Relaxed surfaces of Ta2RuV3 (P63/mmc)

Miller indices refer to the conventional cell with roughly a = 5.0 Å, c = 8.2 Å. A slab's termination, or an adsorbate's site, needn't be the most stable one. Unless it was free, the lattice is the bulk crystal's, which may come from another functional.

A (10-13) slab (10 Ru, 20 Ta and 30 V atoms), relaxed in r2SCAN+rVV10 with the first 19 atoms held:
60
Lattice="5.0126 0 0 2.5063 15.3995 0 0 0 26.2735" pbc="T T F"
V 3.731 13.451 11.11
V 6.294 13.451 11.11
Ta 2.506 0.714 11.292
V 5.013 4.541 11.873
Ru 2.506 8.057 12.084
V 5.013 11.574 12.294
Ta 0 0.002 12.875
V 1.281 2.664 13.058
V 3.731 2.664 13.058
Ta 2.506 5.354 13.223
Ru 5.013 13.922 13.242
Ta 5.013 7.09 13.261
V 3.788 9.78 13.426
V 6.238 9.78 13.426
Ta 2.506 12.442 13.609
V 2.506 0.87 14.19
Ru 5.013 4.386 14.4
V 2.506 7.903 14.611
Ta 5.013 11.73 15.192
Ru 2.506 15.096 7.627
V 2.506 3.772 7.804
Ta 5.013 7.354 8.439
V 3.761 10.012 8.468
V 6.264 10.012 8.468
Ru 2.506 5.908 8.573
V 1.329 1.797 8.749
V 3.683 1.797 8.749
Ta 2.506 12.79 8.768
Ta 5.013 14.547 8.755
Ta 5.013 4.423 9.073
V 2.506 8.265 9.497
Ru 5.013 11.741 9.613
V 2.506 15.302 9.996
Ta 2.506 3.688 10.572
V 1.219 6.368 10.756
V 3.794 6.368 10.756
Ru 5.013 2.201 10.916
Ta 5.013 9.028 10.879
Ta 2.506 10.762 10.933
V 3.736 14.38 15.352
V 6.289 14.38 15.352
Ta 5.013 1.676 15.533
Ta 2.506 3.402 15.597
Ru 2.506 10.263 15.587
V 1.288 6.067 15.724
V 3.724 6.067 15.724
Ta 5.013 8.741 15.887
V 2.506 12.584 16.591
Ru 2.506 0.689 16.861
V 5.013 4.164 16.975
Ta 2.506 8.04 17.397
Ta 5.013 13.304 17.64
V 3.858 10.656 17.718
V 6.167 10.656 17.718
Ta 2.506 15.091 17.671
Ru 5.013 6.524 17.899
V 1.267 2.437 18.008
V 3.746 2.437 18.008
Ta 2.506 5.097 18.042
V 5.013 8.655 18.669

A (11-22) slab (10 Ru, 20 Ta and 30 V atoms), relaxed in r2SCAN+rVV10:
60
Lattice="8.682 0 0 0 9.6267 0 0 0 25.5986" pbc="T T F"
V 2.617 0.443 7.625
V 0.907 9.548 8.301
V 3.55 4.591 8.448
Ta 7.253 1.906 8.454
Ru 4.241 2.24 8.505
V 8.023 4.608 8.486
Ta 5.702 6.642 8.505
V 4.996 9.529 8.598
Ru 0.128 6.803 8.729
Ta 2.912 7.568 8.894
Ta 1.404 2.628 8.98
V 5.843 3.962 9.483
V 7.253 8.781 9.477
Ta 1.482 5.278 10.417
Ta 2.897 0.488 10.468
V 7.938 3.391 10.642
V 5.091 8.183 10.629
Ru 0.004 0.889 10.652
V 3.611 3.276 10.697
Ru 4.314 5.688 10.65
V 0.734 8.121 10.656
Ta 5.811 1.344 10.915
Ta 7.217 6.159 10.906
V 2.854 7.472 11.744
V 1.481 2.644 11.783
Ta 5.768 4.009 12.53
Ta 7.252 8.823 12.524
V 3.61 2.013 12.802
V 7.944 2.008 12.808
Ru 0 4.407 12.799
V 0.738 6.805 12.791
V 5.072 6.8 12.797
Ru 4.341 9.22 12.799
Ta 2.914 4.804 13.069
Ta 1.43 9.617 13.075
V 7.201 6.17 13.816
V 5.828 1.342 13.854
Ta 1.465 2.654 14.692
Ta 2.871 7.47 14.684
V 7.948 0.692 14.943
Ru 4.368 3.125 14.948
V 5.071 5.537 14.902
Ru 8.678 7.924 14.947
V 3.591 0.63 14.97
V 0.744 5.422 14.956
Ta 5.785 8.325 15.13
Ta 7.2 3.535 15.181
V 1.429 0.032 16.122
V 2.839 4.851 16.115
Ta 7.278 6.185 16.618
Ta 5.77 1.245 16.705
Ru 8.554 2.01 16.87
V 3.686 8.911 17
Ta 2.98 2.172 17.093
V 0.659 4.205 17.112
Ru 4.441 6.573 17.093
Ta 1.429 6.908 17.144
V 5.132 4.222 17.151
V 7.775 8.892 17.298
V 6.065 8.37 17.973

A (11-20) slab (10 Ru, 20 Ta and 30 V atoms), relaxed in r2SCAN+rVV10:
60
Lattice="8.2187 0 0 0 8.682 0 0 0 27.3751" pbc="T T F"
V 2.055 3.789 7.61
V 6.164 4.893 7.61
V 2.055 1.509 8.629
V 6.164 7.173 8.629
Ru 0 0 8.767
Ru 4.109 0 8.767
Ta 4.563 2.931 8.786
Ta 7.765 2.931 8.786
Ta 0.454 5.751 8.786
Ta 3.655 5.751 8.786
V 6.164 0.711 9.869
V 2.055 3.592 9.891
V 6.164 5.09 9.891
V 2.055 7.971 9.869
Ta 0.495 1.443 11.173
Ta 3.614 1.443 11.173
V 6.164 2.839 11.16
Ru 0 4.341 11.23
Ru 4.109 4.341 11.23
V 2.055 5.843 11.16
Ta 4.604 7.239 11.173
Ta 7.724 7.239 11.173
V 6.164 0.739 12.404
V 2.055 7.943 12.404
V 2.055 3.597 12.459
V 6.164 5.085 12.459
Ru 0 0 13.688
Ru 4.109 0 13.688
V 2.055 1.461 13.688
Ta 4.602 2.89 13.688
Ta 7.726 2.89 13.688
Ta 0.492 5.792 13.688
Ta 3.617 5.792 13.688
V 6.164 7.221 13.688
V 2.055 3.597 14.916
V 6.164 5.085 14.916
V 6.164 0.739 14.971
V 2.055 7.943 14.971
Ru 0 4.341 16.145
Ru 4.109 4.341 16.145
Ta 0.495 1.443 16.203
Ta 3.614 1.443 16.203
V 6.164 2.839 16.216
V 2.055 5.843 16.216
Ta 4.604 7.239 16.203
Ta 7.724 7.239 16.203
V 6.164 0.711 17.506
V 2.055 3.592 17.484
V 6.164 5.09 17.484
V 2.055 7.971 17.506
Ru 0 0 18.608
Ru 4.109 0 18.608
Ta 4.563 2.931 18.589
Ta 7.765 2.931 18.589
Ta 0.454 5.751 18.589
Ta 3.655 5.751 18.589
V 2.055 1.509 18.746
V 6.164 7.173 18.746
V 2.055 3.789 19.765
V 6.164 4.893 19.765

A (30-32) slab (16 Ru, 32 Ta and 48 V atoms), relaxed in r2SCAN+rVV10:
96
Lattice="5.0126 0 0 0 26.14 0 0 0 25.7576" pbc="T T F"
V 0 2.224 7.575
V 1.576 9.982 8.059
V 3.436 9.982 8.059
Ta 2.506 3.041 8.219
V 1.195 5.42 8.206
V 3.818 5.42 8.206
Ta 0 24.721 8.204
Ru 2.506 20.576 8.322
Ru 0 7.653 8.416
Ta 2.506 12.638 8.493
Ta 0 16.971 8.49
V 0 14.156 8.689
V 2.506 18.34 8.771
V 1.188 0.812 9.319
V 3.825 0.812 9.319
Ru 0 11.734 9.298
Ta 0 19.797 9.348
Ru 2.506 24.665 9.292
Ta 2.506 15.543 9.379
V 1.205 22.486 9.393
V 3.807 22.486 9.393
Ta 2.506 7.776 9.606
Ta 0 3.456 9.809
V 0 9.294 10.124
V 2.506 4.932 10.181
Ta 2.506 10.674 10.693
Ta 0 6.375 10.752
Ru 0 15.481 10.848
Ru 2.506 2.423 10.906
V 1.288 13.315 10.854
V 3.724 13.315 10.854
V 1.288 17.692 10.852
V 3.725 17.692 10.852
Ta 0 24.702 10.937
Ta 2.506 20.328 10.965
V 2.506 0.007 11.443
V 0 21.833 11.442
Ta 2.506 23.272 11.927
Ta 0 1.489 12.023
Ru 2.506 6.343 12.236
V 1.23 8.51 12.203
V 3.782 8.51 12.203
Ru 0 19.38 12.187
V 1.228 4.153 12.314
V 3.785 4.153 12.314
Ta 0 11.117 12.333
Ta 2.506 15.485 12.378
V 2.506 12.616 12.846
V 0 16.95 12.912
Ta 0 14.082 13.379
Ta 2.506 18.449 13.424
V 1.278 25.414 13.443
V 3.734 25.414 13.443
Ru 0 23.224 13.522
Ru 2.506 10.187 13.571
V 1.276 21.057 13.555
V 3.737 21.057 13.555
Ta 2.506 1.938 13.734
Ta 0 6.295 13.83
V 0 3.42 14.315
V 2.506 7.734 14.316
Ta 2.506 4.865 14.82
Ta 0 9.239 14.792
Ru 0 1.004 14.851
V 1.218 11.875 14.906
V 3.794 11.875 14.906
Ru 2.506 14.085 14.909
V 1.218 16.252 14.904
V 3.795 16.252 14.904
Ta 2.506 23.192 15.006
Ta 0 18.893 15.065
V 2.506 20.273 15.634
V 0 24.635 15.576
Ta 2.506 26.111 15.949
Ta 0 21.791 16.151
V 1.318 2.615 16.439
V 3.694 2.615 16.439
V 1.301 7.081 16.365
V 3.712 7.081 16.365
Ta 2.506 9.769 16.41
Ta 0 14.024 16.378
Ru 0 4.902 16.465
Ru 2.506 17.832 16.459
V 0 11.226 16.987
V 2.506 15.41 17.069
Ta 2.506 12.595 17.267
Ta 0 16.929 17.264
Ru 2.506 21.914 17.342
Ru 0 8.99 17.436
Ta 0 0.386 17.538
Ta 2.506 4.846 17.554
V 1.312 24.147 17.552
V 3.701 24.147 17.552
V 0.93 19.585 17.698
V 4.083 19.585 17.698
V 2.506 1.203 18.183

A (20-21) slab (10 Ru, 20 Ta and 30 V atoms), relaxed in r2SCAN+rVV10 with the first 20 atoms held:
60
Lattice="5.0126 0 0 2.5063 17.0009 0 0 0 24.9206" pbc="T T F"
Ta 5.013 6.744 10.703
Ru 2.506 2.865 11.175
Ta 2.506 15.987 11.647
V 3.788 9.013 12.034
V 6.238 9.013 12.034
Ta 5.013 11.644 11.997
V 2.506 0.5 12.081
Ru 2.506 6.838 12.224
V 1.225 4.662 12.415
V 3.788 4.662 12.415
V 2.506 13.175 12.368
Ta 5.013 2.032 12.452
Ta 5.013 14.69 12.801
Ru 2.506 10.811 13.273
Ta 5.013 6.932 13.746
Ta 2.506 2.589 14.095
V 3.788 16.96 14.132
V 6.238 16.96 14.132
V 2.506 8.447 14.179
Ru 2.506 14.784 14.323
Ta 2.506 0.213 7.693
V 1.579 10.175 7.801
V 3.434 10.175 7.801
V 5.013 1.662 7.957
Ta 2.506 12.859 8.027
V 5.013 14.383 8.099
V 1.225 5.616 8.259
V 3.788 5.616 8.259
Ru 5.013 7.886 8.344
Ta 2.506 3.075 8.426
Ta 2.506 15.821 8.68
Ru 5.013 12.016 8.902
Ta 2.506 8.077 9.498
Ta 5.013 3.707 9.907
V 5.013 9.65 9.908
V 1.213 1.073 9.968
V 3.8 1.073 9.968
Ru 5.013 15.862 10.147
V 2.506 5.275 10.226
V 3.725 13.707 10.329
V 6.3 13.707 10.329
Ta 2.506 11.068 10.375
V 5.013 4.027 14.539
Ta 5.013 9.947 14.531
V 3.793 12.588 14.486
V 6.233 12.588 14.486
Ta 2.506 5.602 14.948
Ru 5.013 1.659 15.551
Ta 5.013 14.84 15.789
Ta 2.506 10.577 16.127
Ru 5.013 5.709 16.211
V 1.255 7.911 16.184
V 3.757 7.911 16.184
Ta 2.506 0.811 16.435
V 2.506 16.259 16.351
V 5.013 12.073 16.605
V 1.575 3.494 16.658
V 3.438 3.494 16.658
Ta 2.506 13.468 16.788
Ru 5.013 9.868 17.197

A (21-32) slab (14 Ru, 28 Ta and 42 V atoms), relaxed in r2SCAN+rVV10 with the first 34 atoms held:
84
Lattice="9.6267 0 0 -4.4066 12.1915 0 0 0 25.5664" pbc="T T F"
V 4.364 1.2 10.774
Ta 2.121 11.457 10.828
V 0.189 2.461 11
V 2.828 8.59 11.034
Ta 3.506 5.712 11.183
Ta 5.629 7.894 11.336
V 6.307 5.016 11.485
V -0.68 11.146 11.519
V 9.178 0.215 11.745
Ta 7.014 2.149 11.691
Ru -0.898 4.506 12.021
Ru -3.102 10.602 12.021
V -1.347 8.798 12.298
Ta 0.816 6.864 12.351
V 4.104 10.059 12.524
V 1.523 3.997 12.558
Ta 2.201 1.119 12.707
Ta 4.324 3.301 12.859
V 5.002 0.423 13.009
V -1.985 6.552 13.043
Ta 1.302 9.747 13.215
V 3.466 7.813 13.268
Ru 5.22 6.009 13.545
Ru 3.017 12.104 13.545
V 6.974 4.204 13.822
Ta -0.489 2.27 13.875
V 2.799 5.465 14.047
V -4.189 11.594 14.082
Ta 6.116 8.717 14.231
Ta -1.387 10.899 14.383
V -0.71 8.021 14.532
V 6.336 1.959 14.567
Ta -0.003 5.153 14.739
V 2.161 3.22 14.792
Ru 0.094 0.014 7.814
V -2.497 10.537 7.815
V 2.618 11.616 8.027
V 0.06 5.544 8.126
Ta -0.494 8.608 8.103
V 3.58 1.992 8.411
Ta 0.81 2.748 8.366
Ta 2.941 4.812 8.474
V 6.352 8.202 8.487
V 2.306 9.47 8.607
Ta -0.044 11.328 8.824
Ru 6.083 1.473 8.926
Ru 4.021 7.528 8.934
V 5.707 5.835 9.246
Ta 7.87 3.842 9.427
V 1.576 7.039 9.36
V 8.453 1.011 9.474
Ta 4.742 10.349 9.605
Ta 1.74 0.32 9.828
V 5.065 3.543 9.885
V -2.065 9.616 9.976
V 0.842 4.842 10.226
Ta -1.321 6.761 10.173
Ru 2.634 2.983 10.53
Ru 0.466 9.087 10.525
Ru 3.882 1.426 15.027
Ru 1.668 7.519 15.065
V 1.273 11.742 15.317
Ta 3.458 9.858 15.367
V 4.192 6.998 15.59
V 1.435 0.872 15.671
Ta 4.811 4.136 15.693
Ta 7.01 6.292 15.885
V 7.579 3.457 16.147
Ta 8.248 0.581 16.208
V 0.538 9.516 16.184
V -3.539 10.776 16.31
Ru 0.386 2.978 16.59
Ru -1.817 9.06 16.653
Ta 2.226 5.298 16.75
V -0.13 7.009 17.038
V 5.535 8.428 17.065
Ta -0.85 11.78 17.086
Ta 5.581 1.629 17.153
V 2.803 2.467 17.156
V -0.537 5.127 17.488
Ta 2.754 8.066 17.536
V 4.78 6.053 17.64
V 1.879 11.042 17.57
Ru 4.049 10.329 17.867

A (21-33) slab (16 Ru, 32 Ta and 48 V atoms), relaxed in r2SCAN+rVV10 with the first 36 atoms held:
96
Lattice="9.6267 0 0 -1.305 13.1976 0 0 0 26.0605" pbc="T T F"
Ru 3.102 6.018 10.981
V 5.523 5.284 11.077
V 0.71 2.461 11.541
Ta 8.324 4.631 11.462
V 0.042 9.015 11.573
Ta 2.692 0.266 11.673
Ru 7.915 1.735 11.685
Ta 3.511 3.203 11.696
V 5.494 1.008 11.828
V 4.856 7.651 11.797
Ta 6.201 12.036 11.907
V -0.625 11.382 12.292
Ru 1.797 10.649 12.388
V 4.218 9.915 12.485
V -0.595 7.091 12.949
Ta 7.019 9.261 12.869
V 0.042 0.448 12.98
Ta 1.387 4.897 13.08
Ru 6.61 6.365 13.092
Ta 2.206 7.833 13.104
V 4.189 5.639 13.236
V 3.551 12.282 13.204
Ta 6.201 3.469 13.315
V 9.002 2.815 13.7
Ru 1.797 2.081 13.796
V 4.218 1.348 13.892
Ta 7.019 0.694 14.277
V 8.364 5.079 14.388
V 7.726 11.722 14.356
Ta 0.082 9.527 14.488
Ru 5.305 10.996 14.5
Ta 0.901 12.464 14.512
V 3.551 3.715 14.612
V 2.884 10.269 14.643
Ta 4.896 8.099 14.723
V 7.697 7.446 15.107
Ru 0.728 0.752 7.621
V 8.083 0.344 7.655
V 7.444 7.197 7.7
Ta 4.142 12.692 7.729
Ta 6.15 2.393 7.818
Ta -0.679 11.314 7.927
V 6.899 8.986 8.09
V 2.003 10.583 8.076
Ru 4.199 9.942 8.295
V 2.005 6.456 8.665
V 1.423 12.965 8.739
Ru -0.391 5.728 8.843
Ta 0.026 8.613 8.815
V 6.206 11.497 8.943
Ta 4.058 4.317 9.03
V 6.881 4.942 8.964
Ta 4.942 7.152 8.993
Ta 8.752 2.745 9.154
V 2.016 2.165 9.412
Ru 4.351 1.394 9.507
V 6.87 0.605 9.726
Ta 0.061 0.001 10.084
V 1.317 4.365 10.087
V 0.772 11.035 10.161
Ta 2.691 8.797 10.264
Ru 7.893 10.273 10.287
Ta 3.556 11.769 10.337
V 6.154 3.024 10.403
V 5.501 9.56 10.397
Ta 7.5 7.391 10.526
V 0.677 6.731 10.887
Ru 0.531 6.703 15.216
V 2.938 5.994 15.293
Ta 5.734 5.323 15.642
V 7.715 3.127 15.806
Ru 5.331 2.415 15.896
Ta 0.929 3.931 15.92
V 7.099 9.779 15.907
Ta 0.025 0.907 15.985
V 2.809 1.666 16.018
Ta 3.541 12.729 15.975
V 2.248 8.379 16.12
Ru -0.698 11.372 16.619
V 6.292 12.071 16.684
V 1.711 10.677 16.804
Ta 4.362 9.943 16.948
Ta -0.426 8.464 17.135
Ta 8.286 5.572 17.162
V 6.355 7.701 17.159
V 6.935 0.983 17.271
Ta 3.571 4.105 17.344
Ru 4.023 6.983 17.337
V 1.056 12.925 17.44
V 1.603 6.303 17.488
Ru 8.956 2.815 17.731
V 1.695 2.181 18.049
V 6.309 3.721 18.072
Ta 4.325 1.412 18.224
V 4.058 12.226 18.389
V 5.789 5.476 18.485

A (21-34) slab (16 Ru, 32 Ta and 48 V atoms), relaxed in r2SCAN+rVV10 with the first 37 atoms held:
96
Lattice="11.9551 0 0 5.6501 11.6673 0 0 0 25.0096" pbc="T T F"
V 1.622 2.504 10.612
V 10.425 8.289 10.641
V 4.984 6.976 10.831
Ta 4.27 1.231 10.978
Ta 3.878 4.249 11.149
V 8.813 10.171 11.296
V 6.525 2.976 11.515
V 15.328 8.858 11.486
Ta 7.754 7.42 11.576
Ru 8.475 4.58 11.705
Ru 11.3 10.414 11.705
Ta 9.196 1.739 11.833
V 1.622 0.302 11.923
V 10.425 6.184 11.894
V 13.787 10.657 12.113
Ta 13.072 4.911 12.26
Ta 12.681 7.929 12.431
V 11.966 2.183 12.578
V 6.525 0.871 12.768
V 3.373 6.656 12.797
Ta 16.556 11.101 12.858
Ru 2.498 2.426 12.987
Ru 5.323 8.26 12.987
Ta 6.044 5.42 13.115
V 10.425 3.982 13.205
V 7.272 9.864 13.176
V 4.984 2.669 13.395
Ta 9.92 8.591 13.542
Ta 9.528 11.609 13.713
V 8.813 5.864 13.861
Ta 7.754 3.113 14.141
V 3.373 4.551 14.05
V 12.175 10.336 14.079
Ru 8.475 0.273 14.269
Ru 11.3 6.107 14.269
Ta 14.846 9.1 14.397
V 10.425 1.877 14.458
V 12.083 10.401 7.615
V 9.876 3.815 7.745
V 6.379 9.727 7.734
Ru 11.583 5.246 7.872
Ta 10.829 8.008 8.013
V 13.492 6.929 8.053
Ru 14.341 11.07 8.109
V 17.127 11.132 8.094
V 4.816 1.035 8.188
Ta 12.339 2.438 8.18
Ta 4.245 5.643 8.594
V 3.124 2.794 8.709
Ta 15.915 8.63 8.753
V 9.76 1.56 8.888
V 6.539 7.344 8.922
Ta 2.143 0.131 9.118
Ru 5.554 3.063 9.13
Ru 8.432 8.894 9.054
V 10.456 10.548 9.23
V 13.607 4.602 9.297
Ta 9.251 6.043 9.381
V 8.131 3.318 9.463
Ta 13.038 9.156 9.737
Ta 7.064 0.576 9.826
V 11.975 6.477 10.046
V 6.509 5.158 10.108
V 15.359 10.965 10.219
Ta 10.907 3.746 10.35
Ru 11.624 0.877 10.39
Ru 14.426 6.738 10.422
Ta 6.05 9.722 10.555
V 7.293 7.665 14.467
V 13.786 6.358 14.644
Ta 1.1 0.597 14.775
Ta 12.69 3.664 14.967
V 5.618 9.57 15.079
V 3.345 2.315 15.427
Ta 4.628 6.829 15.37
V 12.191 8.233 15.388
Ta 6.023 1.027 15.575
Ru 5.35 3.935 15.638
Ru 8.233 9.823 15.632
V 7.233 5.528 15.785
V 15.97 11.361 15.809
Ta 9.83 4.194 15.966
V 10.658 10.027 16.016
Ta 9.51 7.192 16.094
Ta 13.37 10.399 16.526
V 3.24 0.221 16.6
V 8.65 1.688 16.569
V 12.241 5.933 16.648
Ta 2.985 4.868 16.668
Ru 11.441 1.779 16.752
Ru 14.213 7.581 16.824
V 7.393 3.135 16.946
Ta 6.718 8.097 17.025
V 16.038 9.089 16.986
V 1.641 2.301 17.098
Ta 6.198 10.985 17.275

A (10-10) slab (6 Ru, 12 Ta and 18 V atoms), relaxed in r2SCAN+rVV10:
36
Lattice="5.0126 0 0 0 8.2187 0 0 0 26.541" pbc="T T F"
V 2.506 6.164 7.421
Ta 0 4.722 7.732
Ta 0 7.606 7.732
V 1.122 2.055 8.152
V 3.89 2.055 8.152
Ru 2.506 4.119 8.799
Ru 2.506 8.209 8.799
V 1.213 6.164 9.744
V 3.8 6.164 9.744
Ta 0 0.518 10.393
V 2.506 2.055 10.354
Ta 0 3.591 10.393
Ta 2.506 4.58 11.819
V 0 6.164 11.833
Ta 2.506 7.749 11.819
V 1.282 2.055 12.506
V 3.73 2.055 12.506
Ru 0 0 13.27
Ru 0 4.109 13.27
V 1.282 6.164 14.035
V 3.73 6.164 14.035
Ta 2.506 0.47 14.722
V 0 2.055 14.708
Ta 2.506 3.639 14.722
Ta 0 4.627 16.148
Ta 0 7.701 16.148
V 2.506 6.164 16.187
V 1.213 2.055 16.797
V 3.8 2.055 16.797
Ru 2.506 0.01 17.742
Ru 2.506 4.099 17.742
V 1.122 6.164 18.389
V 3.89 6.164 18.389
Ta 0 0.613 18.809
Ta 0 3.496 18.809
V 2.506 2.055 19.12

A (21-33) slab (16 Ru, 32 Ta and 48 V atoms), relaxed in r2SCAN+rVV10 with the first 36 atoms held:
96
Lattice="9.6267 0 0 -1.305 13.1976 0 0 0 25.7761" pbc="T T F"
V 1.985 2.121 11.096
Ru 4.407 1.388 11.192
V 6.828 0.654 11.288
Ta 0.003 0 11.673
V 1.347 4.385 11.784
V 0.71 11.028 11.752
Ta 2.692 8.833 11.884
Ru 7.915 10.302 11.896
Ta 3.511 11.77 11.907
V 6.161 3.021 12.008
V 5.494 9.576 12.039
Ta 7.506 7.406 12.119
V 0.68 6.752 12.503
Ru 3.102 6.018 12.599
V 5.523 5.284 12.696
Ta 8.324 4.631 13.08
V 0.71 2.461 13.16
V 0.042 9.015 13.191
Ta 2.692 0.266 13.292
Ru 7.915 1.735 13.303
Ta 3.511 3.203 13.315
V 5.494 1.008 13.447
V 4.856 7.651 13.415
Ta 6.201 12.036 13.526
V -0.625 11.382 13.911
Ru 1.797 10.649 14.007
V 4.218 9.915 14.103
Ta 7.019 9.261 14.488
V 0.042 0.448 14.599
V -0.595 7.091 14.567
Ta 1.387 4.897 14.699
Ru 6.61 6.365 14.711
Ta 2.206 7.833 14.723
V 3.551 12.282 14.823
Ta 6.201 3.469 14.934
V 4.189 5.639 14.855
V 3.243 10.355 7.513
V 4.081 3.725 7.697
Ru 0.838 9.706 7.711
V 8.247 8.95 7.828
Ta 1.315 12.534 7.808
V 8.88 2.418 7.899
Ta 5.331 8.238 7.864
Ta 6.072 10.965 7.992
Ta 0.558 6.736 8.106
V 3.308 6.034 8.292
V 8.185 4.478 8.397
Ru 5.662 5.3 8.351
V 3.449 1.842 8.907
Ta 1.454 3.953 8.946
V 2.644 8.324 8.914
Ru 0.885 1.066 8.982
V 7.455 6.906 9.065
Ta 3.968 12.765 9.127
V 8.091 0.315 9.178
Ta 6.267 2.534 9.157
Ta -0.833 11.313 9.352
V 1.982 10.687 9.723
Ru 4.379 9.959 9.839
V 6.887 9.175 9.917
Ta 0.027 8.54 10.298
V 2.06 6.406 10.356
V 1.348 12.965 10.39
Ta 4.017 4.194 10.479
Ru -0.41 5.652 10.472
Ta 4.854 7.159 10.515
V 6.824 4.948 10.626
V 6.166 11.599 10.632
Ta 8.82 2.779 10.684
V 8.957 2.846 15.327
Ru 1.832 2.089 15.389
V 4.23 1.379 15.471
Ta 7.059 0.696 15.9
V 7.72 11.679 15.964
V 8.356 5.15 16.14
Ta 0.053 9.495 16.134
Ta 0.955 12.507 16.069
Ta 4.816 8.063 16.241
Ru 5.312 10.937 16.205
V 3.565 3.733 16.317
V 2.794 10.22 16.357
Ru 0.545 6.723 16.811
V 2.945 6.01 16.931
V 7.628 7.641 16.901
Ta 5.666 5.32 17.11
Ta 0.069 0.965 17.268
V 7.56 3.051 17.327
Ta 0.881 3.825 17.336
V 7.132 9.432 17.378
Ru 5.23 2.262 17.522
Ta 3.528 12.737 17.481
V 2.219 8.185 17.568
V 2.866 1.673 17.749
V 6.405 12.146 17.96
V 1.446 10.913 18.089
Ru -0.838 11.65 18.064

A (11-22) slab (10 Ru, 20 Ta and 30 V atoms), relaxed in r2SCAN+rVV10 with the first 22 atoms held:
60
Lattice="8.682 0 0 0 9.6267 0 0 0 24.7784" pbc="T T F"
V 7.942 3.32 10.636
V 5.081 8.133 10.636
Ru 0 0.898 10.66
V 3.601 3.29 10.684
Ru 4.341 5.712 10.66
V 0.74 8.104 10.684
Ta 5.788 1.308 10.909
Ta 7.235 6.121 10.909
V 1.479 2.652 11.729
V 2.862 7.466 11.729
Ta 5.788 3.997 12.55
Ta 7.235 8.811 12.55
V 3.601 2.015 12.775
V 7.942 1.985 12.823
Ru 0 4.407 12.799
V 0.74 6.828 12.775
V 5.081 6.799 12.823
Ru 4.341 9.22 12.799
Ta 1.447 0.003 13.049
Ta 2.894 4.816 13.049
V 5.82 1.347 13.869
V 7.203 6.161 13.869
V 2.777 0.517 7.616
V 1.564 5.33 7.616
V 3.488 4.641 8.409
V 0.853 9.454 8.409
Ta 7.283 1.852 8.453
Ru 4.318 2.123 8.493
Ta 5.74 6.666 8.453
Ru 0.023 6.936 8.493
V 7.976 4.596 8.551
V 5.047 9.41 8.551
Ta 1.445 2.736 8.862
Ta 2.896 7.549 8.862
V 5.777 3.91 9.491
V 7.246 8.723 9.491
Ta 2.877 0.497 10.42
Ta 1.464 5.31 10.42
Ta 1.478 2.668 14.666
Ta 2.863 7.481 14.666
V 7.969 0.731 14.924
Ru 4.353 3.13 14.936
V 5.054 5.544 14.924
Ru 8.67 7.943 14.936
V 3.601 0.628 14.97
V 0.74 5.441 14.97
Ta 7.225 3.536 15.18
Ta 5.798 8.35 15.18
V 1.5 0.038 16.124
V 2.841 4.851 16.124
Ta 5.799 1.332 16.645
Ta 7.224 6.145 16.645
Ru 8.585 1.836 16.996
V 0.604 4.087 17.042
Ru 4.438 6.649 16.996
V 3.737 8.9 17.042
Ta 2.933 2.155 17.1
V 5.121 4.026 17.101
Ta 1.408 6.968 17.1
V 7.902 8.839 17.101

A (21-32) slab (14 Ru, 28 Ta and 42 V atoms), relaxed in r2SCAN+rVV10 with the first 32 atoms held:
84
Lattice="9.6267 0 0 -4.4066 12.1915 0 0 0 25.2897" pbc="T T F"
V 4.104 10.059 10.723
V 1.523 3.997 10.757
Ta 2.201 1.119 10.906
Ta 4.324 3.301 11.059
V 5.002 0.423 11.208
V -1.985 6.552 11.242
Ta 1.302 9.747 11.414
V 3.466 7.813 11.468
Ru 5.22 6.009 11.745
Ru 3.017 12.104 11.745
V 6.974 4.204 12.021
Ta -0.489 2.27 12.075
V 2.799 5.465 12.247
V -4.189 11.594 12.281
Ta 6.116 8.717 12.43
Ta -1.387 10.899 12.583
V -0.71 8.021 12.732
V 6.336 1.959 12.766
Ta -0.003 5.153 12.938
V 2.161 3.22 12.992
Ru 3.915 1.415 13.268
Ru 1.712 7.511 13.268
V 1.263 11.802 13.545
Ta 3.426 9.868 13.598
V 1.494 0.871 13.771
V 4.133 7.001 13.805
Ta 4.811 4.123 13.954
Ta 6.934 6.305 14.106
V 7.612 3.427 14.256
V 0.625 9.557 14.29
Ta 8.319 0.56 14.462
V -3.551 10.818 14.515
V 5.658 6.039 7.672
Ta 7.774 4.049 7.841
V 1.355 6.885 7.809
V 8.406 0.994 7.875
V -1.98 9.595 8.124
Ta 4.862 10.406 8.134
Ta 1.675 0.246 8.213
V 5.002 3.597 8.226
V 0.973 5.005 8.241
Ta -1.403 6.761 8.531
Ru 2.698 2.935 8.676
Ru 0.442 9.046 8.698
V 4.472 1.229 8.966
V 0.277 2.489 9.088
V 2.888 8.549 9.138
Ta 2.186 11.396 9.136
Ta 3.433 5.726 9.407
Ta 5.634 7.904 9.601
V -0.627 11.162 9.617
V 6.244 5.032 9.689
Ta 7.004 2.163 9.894
V 9.176 0.268 9.97
Ru -0.84 4.515 10.236
Ru -3.06 10.593 10.271
V -1.329 8.812 10.485
Ta 0.827 6.863 10.562
Ru 0.357 2.938 14.777
Ru -1.817 9.038 14.766
Ta 2.151 5.263 15.078
V -0.026 7.171 15.064
V 2.878 2.412 15.305
V 5.37 8.476 15.401
Ta -0.928 11.723 15.467
Ta 5.704 1.67 15.681
V 1.987 10.995 15.823
V -0.761 4.952 15.908
Ta 2.572 8.136 15.918
V 4.806 6.174 16.045
Ru 6.492 4.467 16.377
Ru 4.366 10.549 16.359
Ta 0.874 0.734 16.466
V 8.175 2.514 16.703
V 4.192 3.834 16.795
Ta -2.129 7.203 16.82
Ta -0.017 9.283 16.924
V -2.773 10.067 16.875
V 7.825 0.408 17.256
Ta 1.413 3.522 17.258
V 0.632 6.488 17.291
V 3.335 1.543 17.483
Ru 0.715 12.004 17.474
Ru 2.779 5.72 17.641
